Relaxed structures from a DFT study of gaseous GeMe3(OPh); name: trimethyl(phenoxy)germane

They can include metastable forms and fragments. An ion may have rearranged or come apart. Learned potentials proposed many of the starting structures.

The neutral form of GeMe3(OPh) (9 C, 1 Ge, 14 H and 1 O atoms, singlet), relaxed in ωB97X-D3(BJ):
25
pbc="F F F"
Ge -1.599 0.011 -0.472
C -3.438 0.257 0.081
H -3.581 1.269 0.487
H -4.121 0.12 -0.771
H -3.7 -0.473 0.862
C -0.999 1.338 -1.759
H -1.534 1.21 -2.713
H -1.19 2.355 -1.385
H 0.079 1.228 -1.946
C -1.214 -1.792 -1.084
H -0.136 -1.911 -1.269
H -1.754 -1.999 -2.021
H -1.525 -2.531 -0.33
C 1.305 -1.055 1.286
C 2.697 -1.152 1.273
C 3.484 -0.029 1.009
C 2.865 1.198 0.762
C 1.474 1.305 0.773
C 0.685 0.176 1.033
O -0.676 0.28 1.065
H 0.68 -1.926 1.499
H 3.171 -2.118 1.475
H 4.575 -0.109 1.001
H 3.472 2.086 0.56
H 0.979 2.262 0.587

The cation of GeMe3(OPh) (9 C, 1 Ge, 14 H and 1 O atoms, charge +1, doublet), relaxed in ωB97X-D3(BJ):
25
pbc="F F F"
Ge -1.554 -0.182 -0.961
C -2.518 0.603 0.515
H -2.006 1.481 0.932
H -3.508 0.924 0.154
H -2.671 -0.141 1.31
C -0.811 1.034 -2.264
H -1.588 1.252 -3.014
H -0.488 1.987 -1.824
H 0.037 0.567 -2.786
C -2.307 -1.794 -1.682
H -1.613 -2.261 -2.395
H -3.242 -1.555 -2.211
H -2.534 -2.509 -0.878
C 1.976 -1.343 1.072
C 3.044 -0.845 1.777
C 3.164 0.55 1.98
C 2.193 1.451 1.468
C 1.116 0.98 0.762
C 0.974 -0.441 0.542
O 0.001 -0.957 -0.105
H 1.841 -2.411 0.888
H 3.802 -1.519 2.181
H 4.017 0.944 2.541
H 2.311 2.524 1.64
H 0.364 1.661 0.36

The anion of GeMe3(OPh) (9 C, 1 Ge, 14 H and 1 O atoms, charge -1, doublet), relaxed in ωB97X-D3(BJ):
25
pbc="F F F"
Ge 0.01 0.344 -1.779
C -1.787 -0.359 -1.323
H -2.432 0.432 -0.907
H -2.274 -0.756 -2.232
H -1.694 -1.164 -0.579
C -0.463 1.704 -3.23
H -1.05 1.206 -4.026
H -1.066 2.529 -2.815
H 0.447 2.132 -3.682
C 0.912 -1.059 -2.841
H 1.863 -0.69 -3.258
H 0.265 -1.371 -3.681
H 1.123 -1.924 -2.196
C -0.137 0.651 1.732
C -0.333 0.973 3.073
C 0.299 0.258 4.1
C 1.145 -0.8 3.736
C 1.354 -1.134 2.402
C 0.719 -0.424 1.333
O 0.92 -0.763 0.101
H -0.636 1.228 0.949
H -0.998 1.808 3.325
H 0.139 0.518 5.151
H 1.656 -1.378 4.517
H 2.017 -1.961 2.128

The neutral form of GeMe2(OPh) (8 C, 1 Ge, 11 H and 1 O atoms, doublet), relaxed in ωB97X-D3(BJ):
21
pbc="F F F"
Ge -1.007 -0.74 1.686
C 0.695 -1.71 1.625
H 1.497 -1.023 1.941
H 0.668 -2.572 2.309
H 0.908 -2.062 0.607
C -1.353 0.08 3.424
H -0.49 0.708 3.695
H -2.251 0.711 3.377
H -1.495 -0.692 4.195
C -0.591 -0.424 -1.487
C -0.055 -0.459 -2.776
C 0.781 0.563 -3.226
C 1.076 1.628 -2.37
C 0.552 1.67 -1.079
C -0.285 0.64 -0.627
O -0.784 0.723 0.636
H -1.265 -1.216 -1.145
H -0.303 -1.295 -3.437
H 1.196 0.534 -4.236
H 1.728 2.439 -2.711
H 0.779 2.495 -0.4

The cation of GeMe2(OPh) (8 C, 1 Ge, 11 H and 1 O atoms, charge +1, singlet), relaxed in ωB97X-D3(BJ):
21
pbc="F F F"
Ge -1.264 -0.143 1.512
C -1.831 0.144 3.303
H -1.01 0.59 3.88
H -2.704 0.816 3.302
H -2.137 -0.816 3.748
C -2.174 -0.912 0.025
H -1.435 -1.357 -0.657
H -2.902 -1.659 0.371
H -2.708 -0.11 -0.51
C 1.968 -0.563 -0.242
C 2.561 -0.618 -1.505
C 2.117 0.218 -2.533
C 1.078 1.121 -2.301
C 0.476 1.19 -1.042
C 0.929 0.34 -0.037
O 0.34 0.406 1.245
H 2.309 -1.202 0.576
H 3.379 -1.32 -1.684
H 2.587 0.169 -3.517
H 0.737 1.786 -3.099
H -0.316 1.918 -0.837

The anion of GeMe2(OPh) (8 C, 1 Ge, 11 H and 1 O atoms, charge -1, singlet), relaxed in ωB97X-D3(BJ):
21
pbc="F F F"
Ge -1.336 -0.837 1.582
C 0.335 -1.959 1.84
H 1.198 -1.321 2.102
H 0.161 -2.67 2.669
H 0.594 -2.545 0.942
C -1.184 0.134 3.344
H -0.162 0.524 3.496
H -1.894 0.977 3.397
H -1.423 -0.563 4.168
C -0.209 -0.498 -1.454
C 0.171 -0.432 -2.795
C 0.7 0.74 -3.347
C 0.838 1.861 -2.516
C 0.459 1.812 -1.178
C -0.076 0.628 -0.602
O -0.407 0.63 0.67
H -0.627 -1.42 -1.043
H 0.051 -1.322 -3.423
H 0.998 0.781 -4.399
H 1.25 2.792 -2.922
H 0.563 2.687 -0.529
